Relaxed structures from a DFT study of Si3H8 adsorbed on Mo/Si-terminated tetragonal MoSi2(110)

They can include metastable forms and reference structures, such as a clean host or a free molecule. Learned potentials proposed many of the starting structures, and made any amorphous part.

A slab (H8Mo28Si59), relaxed in rev-vdW-DF2 with the first 42 atoms held:
95
Lattice="12.0174 0 0 -6.0044 10.4182 0 0 0 22.5" pbc="T T F"
Si 10.746 0.245 6
Mo 8.155 0.744 6
Si 5.564 1.243 6
Si 3.021 1.733 6
Mo 0.43 2.232 6
Si 9.857 2.732 6
Si 7.314 3.222 6
Mo 4.723 3.721 6
Si 2.132 4.22 6
Si -0.411 4.71 6
Mo -3.002 5.209 6
Si 6.424 5.708 6
Si 3.881 6.198 6
Mo 1.29 6.697 6
Si -1.301 7.197 6
Si -3.844 7.686 6
Mo 5.583 8.186 6
Si 2.992 8.685 6
Si 0.449 9.175 6
Mo -2.142 9.674 6
Si -4.733 10.173 6
Mo 0 0 8.274
Si 9.426 0.499 8.274
Si 6.884 0.989 8.274
Mo 4.293 1.488 8.274
Si 1.702 1.988 8.274
Si -0.841 2.477 8.274
Mo 8.585 2.977 8.274
Si 5.994 3.476 8.274
Si 3.451 3.966 8.274
Mo 0.86 4.465 8.274
Si -1.731 4.964 8.274
Si 7.744 5.454 8.274
Mo 5.153 5.953 8.274
Si 2.562 6.452 8.274
Si 0.019 6.942 8.274
Mo -2.572 7.441 8.274
Si 6.854 7.941 8.274
Si 4.312 8.431 8.274
Mo 1.721 8.93 8.274
Si -0.871 9.429 8.274
Si -3.413 9.919 8.274
Mo 8.156 0.734 10.527
Mo 0.427 2.228 10.506
Mo 4.722 3.709 10.519
Mo -2.996 5.23 10.534
Mo 1.301 6.71 10.524
Mo 5.58 8.183 10.508
Si 0.446 9.18 10.544
Si 10.736 0.245 10.563
Si 5.582 1.242 10.568
Si 3.006 1.734 10.562
Si 9.86 2.737 10.561
Si 7.314 3.227 10.566
Si 2.134 4.215 10.56
Si -0.409 4.714 10.57
Si 6.428 5.705 10.569
Si 3.882 6.192 10.564
Si -1.28 7.199 10.569
Si -3.857 7.692 10.562
Si 3.004 8.68 10.565
Mo -2.146 9.674 10.57
Si -4.744 10.175 10.567
Mo 8.593 2.989 12.706
Mo 0.872 4.467 12.709
Mo 5.156 5.932 12.711
Mo 5.983 10.413 12.711
Si 9.403 0.517 12.832
Si 6.95 1.034 12.85
Mo 4.28 1.488 12.765
Si 1.647 1.99 12.832
Si -0.813 2.477 12.817
Si 5.976 3.488 12.828
Si 3.472 3.976 12.814
Si -1.749 4.935 12.847
Si 7.771 5.442 12.834
Si 2.564 6.426 12.822
Mo -2.562 7.434 12.797
Si 6.795 7.93 12.832
Si 4.338 8.415 12.825
Mo 1.723 8.919 12.769
Si -3.488 9.914 12.825
Si 0.052 6.872 12.88
Si -0.816 9.463 12.896
H 4.15 1.928 14.525
H -3.019 7.141 14.478
H 2.304 9.033 14.469
Si -1.382 8 14.942
Si 4.558 0.284 14.963
Si 1.013 8.127 15.187
H 1.693 6.877 15.67
H 5.736 0.606 15.83
H -2.645 10.399 15.818
H -1.984 7.909 16.325
H 1.071 9.066 16.367

A slab (H8Mo28Si59), relaxed in rev-vdW-DF2 with the first 42 atoms held:
95
Lattice="12.0174 0 0 -6.0044 10.4182 0 0 0 22.5" pbc="T T F"
Si 10.746 0.245 6
Mo 8.155 0.744 6
Si 5.564 1.243 6
Si 3.021 1.733 6
Mo 0.43 2.232 6
Si 9.857 2.732 6
Si 7.314 3.222 6
Mo 4.723 3.721 6
Si 2.132 4.22 6
Si -0.411 4.71 6
Mo -3.002 5.209 6
Si 6.424 5.708 6
Si 3.881 6.198 6
Mo 1.29 6.697 6
Si -1.301 7.197 6
Si -3.844 7.686 6
Mo 5.583 8.186 6
Si 2.992 8.685 6
Si 0.449 9.175 6
Mo -2.142 9.674 6
Si -4.733 10.173 6
Mo 0 0 8.274
Si 9.426 0.499 8.274
Si 6.884 0.989 8.274
Mo 4.293 1.488 8.274
Si 1.702 1.988 8.274
Si -0.841 2.477 8.274
Mo 8.585 2.977 8.274
Si 5.994 3.476 8.274
Si 3.451 3.966 8.274
Mo 0.86 4.465 8.274
Si -1.731 4.964 8.274
Si 7.744 5.454 8.274
Mo 5.153 5.953 8.274
Si 2.562 6.452 8.274
Si 0.019 6.942 8.274
Mo -2.572 7.441 8.274
Si 6.854 7.941 8.274
Si 4.312 8.431 8.274
Mo 1.721 8.93 8.274
Si -0.871 9.429 8.274
Si -3.413 9.919 8.274
Mo 8.15 0.728 10.531
Mo 0.432 2.247 10.524
Mo 4.727 3.722 10.503
Si 2.146 4.216 10.549
Mo -2.999 5.227 10.547
Si -1.286 7.202 10.55
Mo 5.582 8.183 10.512
Mo -2.153 9.662 10.524
Si 10.745 0.247 10.567
Si 5.566 1.246 10.573
Si 3.016 1.737 10.561
Si 9.858 2.731 10.569
Si 7.314 3.216 10.562
Si -0.423 4.716 10.563
Si 6.431 5.703 10.571
Si 3.887 6.197 10.568
Mo 1.302 6.697 10.555
Si -3.858 7.686 10.556
Si 3.002 8.681 10.562
Si 0.433 9.182 10.559
Si -4.734 10.176 10.565
Mo 4.276 1.502 12.706
Mo 8.583 2.955 12.709
Mo 5.163 5.945 12.713
Mo -5.999 10.413 12.712
Si 9.415 0.508 12.823
Si 6.891 0.998 12.849
Si 1.686 1.97 12.819
Si -0.821 2.433 12.839
Si 5.978 3.471 12.813
Si 3.479 3.96 12.806
Mo 0.868 4.464 12.776
Si 2.612 6.438 12.845
Mo -2.564 7.442 12.785
Si 6.835 7.946 12.819
Si 4.347 8.421 12.831
Mo 1.71 8.927 12.772
Si -0.912 9.495 12.819
Si -3.411 9.924 12.831
Si -1.78 4.893 12.905
Si 7.732 5.41 12.857
Si 0.033 6.915 12.872
H 1.342 4.097 14.47
H -3.026 7.718 14.468
H 2.018 9.158 14.552
Si -1.558 6.599 14.934
Si 0.778 7.995 14.95
Si -0.173 4.62 15.157
H -0.923 3.381 15.574
H -0.207 8.907 15.646
H 1.584 7.239 15.957
H -2.081 6.901 16.322
H 0.596 5.021 16.389

A slab (H8Mo28Si59), relaxed in rev-vdW-DF2 with the first 42 atoms held:
95
Lattice="12.0174 0 0 -6.0044 10.4182 0 0 0 22.5" pbc="T T F"
Si 10.746 0.245 6
Mo 8.155 0.744 6
Si 5.564 1.243 6
Si 3.021 1.733 6
Mo 0.43 2.232 6
Si 9.857 2.732 6
Si 7.314 3.222 6
Mo 4.723 3.721 6
Si 2.132 4.22 6
Si -0.411 4.71 6
Mo -3.002 5.209 6
Si 6.424 5.708 6
Si 3.881 6.198 6
Mo 1.29 6.697 6
Si -1.301 7.197 6
Si -3.844 7.686 6
Mo 5.583 8.186 6
Si 2.992 8.685 6
Si 0.449 9.175 6
Mo -2.142 9.674 6
Si -4.733 10.173 6
Mo 0 0 8.274
Si 9.426 0.499 8.274
Si 6.884 0.989 8.274
Mo 4.293 1.488 8.274
Si 1.702 1.988 8.274
Si -0.841 2.477 8.274
Mo 8.585 2.977 8.274
Si 5.994 3.476 8.274
Si 3.451 3.966 8.274
Mo 0.86 4.465 8.274
Si -1.731 4.964 8.274
Si 7.744 5.454 8.274
Mo 5.153 5.953 8.274
Si 2.562 6.452 8.274
Si 0.019 6.942 8.274
Mo -2.572 7.441 8.274
Si 6.854 7.941 8.274
Si 4.312 8.431 8.274
Mo 1.721 8.93 8.274
Si -0.871 9.429 8.274
Si -3.413 9.919 8.274
Mo 8.161 0.762 10.527
Si 3.017 1.729 10.54
Si 9.858 2.725 10.539
Mo 4.71 3.701 10.529
Mo 9.01 5.183 10.532
Mo 1.29 6.7 10.5
Mo 5.586 8.193 10.521
Mo -2.131 9.697 10.534
Si 10.738 0.241 10.564
Si 5.58 1.239 10.554
Mo 0.426 2.217 10.562
Si 7.296 3.226 10.553
Si 2.127 4.227 10.571
Si -0.408 4.715 10.572
Si 6.426 5.711 10.561
Si 3.877 6.201 10.556
Si -1.298 7.194 10.557
Si -3.849 7.686 10.566
Si 2.998 8.68 10.568
Si 0.448 9.169 10.564
Si -4.724 10.167 10.567
Mo 0.863 4.485 12.714
Mo 5.162 5.965 12.695
Mo -2.573 7.437 12.697
Mo 1.71 8.912 12.7
Si 9.391 0.433 12.814
Si 6.913 0.946 12.82
Mo 4.312 1.493 12.801
Mo 8.566 2.967 12.8
Si 5.97 3.509 12.809
Si 3.488 4.046 12.834
Si -1.752 5.037 12.833
Si 7.749 5.482 12.833
Si 2.546 6.467 12.811
Si 0.032 6.935 12.812
Si 6.837 7.938 12.85
Si 4.329 8.403 12.848
Si -0.884 9.4 12.846
Si -3.388 9.857 12.818
Mo 6.013 10.408 12.762
Si 1.802 2.05 12.897
Si -0.912 2.565 12.898
H 4.749 1.402 14.598
H 8.131 3.082 14.597
H 6.01 10.3 14.602
Si 0.308 1.591 14.682
Si 3.119 1.722 14.987
Si 9.759 2.749 14.985
H 2.772 0.52 15.822
H 9.625 1.515 15.835
H 3.21 2.922 15.879
H -1.885 3.904 15.864
H 0.32 1.674 16.177

A slab (H8Mo28Si59), relaxed in rev-vdW-DF2 with the first 42 atoms held:
95
Lattice="12.0174 0 0 -6.0044 10.4182 0 0 0 22.5" pbc="T T F"
Si 10.746 0.245 6
Mo 8.155 0.744 6
Si 5.564 1.243 6
Si 3.021 1.733 6
Mo 0.43 2.232 6
Si 9.857 2.732 6
Si 7.314 3.222 6
Mo 4.723 3.721 6
Si 2.132 4.22 6
Si -0.411 4.71 6
Mo -3.002 5.209 6
Si 6.424 5.708 6
Si 3.881 6.198 6
Mo 1.29 6.697 6
Si -1.301 7.197 6
Si -3.844 7.686 6
Mo 5.583 8.186 6
Si 2.992 8.685 6
Si 0.449 9.175 6
Mo -2.142 9.674 6
Si -4.733 10.173 6
Mo 0 0 8.274
Si 9.426 0.499 8.274
Si 6.884 0.989 8.274
Mo 4.293 1.488 8.274
Si 1.702 1.988 8.274
Si -0.841 2.477 8.274
Mo 8.585 2.977 8.274
Si 5.994 3.476 8.274
Si 3.451 3.966 8.274
Mo 0.86 4.465 8.274
Si -1.731 4.964 8.274
Si 7.744 5.454 8.274
Mo 5.153 5.953 8.274
Si 2.562 6.452 8.274
Si 0.019 6.942 8.274
Mo -2.572 7.441 8.274
Si 6.854 7.941 8.274
Si 4.312 8.431 8.274
Mo 1.721 8.93 8.274
Si -0.871 9.429 8.274
Si -3.413 9.919 8.274
Si 10.733 0.258 10.546
Mo 0.434 2.215 10.524
Mo 4.723 3.718 10.509
Mo 9.015 5.198 10.526
Mo 1.294 6.714 10.529
Mo 5.588 8.205 10.544
Mo -2.146 9.673 10.51
Mo 8.144 0.748 10.555
Si 5.556 1.244 10.569
Si 3.016 1.735 10.567
Si 9.874 2.734 10.562
Si 7.303 3.221 10.564
Si 2.139 4.223 10.554
Si -0.41 4.714 10.565
Si 6.425 5.705 10.567
Si 3.882 6.202 10.574
Si -1.297 7.194 10.57
Si -3.846 7.682 10.571
Si 3.005 8.687 10.563
Si 0.433 9.174 10.551
Si -4.722 10.168 10.555
Mo 4.275 1.482 12.714
Mo 0.875 4.466 12.693
Mo 5.16 5.946 12.717
Mo -2.572 7.436 12.712
Mo 12.007 0.004 12.783
Si 6.826 0.98 12.836
Si 1.692 2.005 12.841
Si -0.778 2.519 12.819
Mo 8.591 2.971 12.777
Si 5.956 3.483 12.828
Si 3.466 3.957 12.813
Si -1.731 4.987 12.844
Si 7.763 5.452 12.817
Si 2.534 6.429 12.84
Si 0.033 6.902 12.84
Si 6.865 7.919 12.844
Mo 1.712 8.93 12.778
Si -0.908 9.419 12.819
Si -3.397 9.917 12.816
Si 9.402 0.481 12.872
Si 4.336 8.354 12.909
H 0.524 0.049 14.467
H 1.155 8.833 14.483
H 8.373 3.302 14.555
Si 4.757 10.021 14.934
Si 9.095 1.749 14.954
Si 2.755 8.666 15.153
H 2.997 7.23 15.544
H 10.33 2.237 15.677
H 8.048 1.334 15.938
H 5.352 10.106 16.323
H 2.208 9.298 16.407
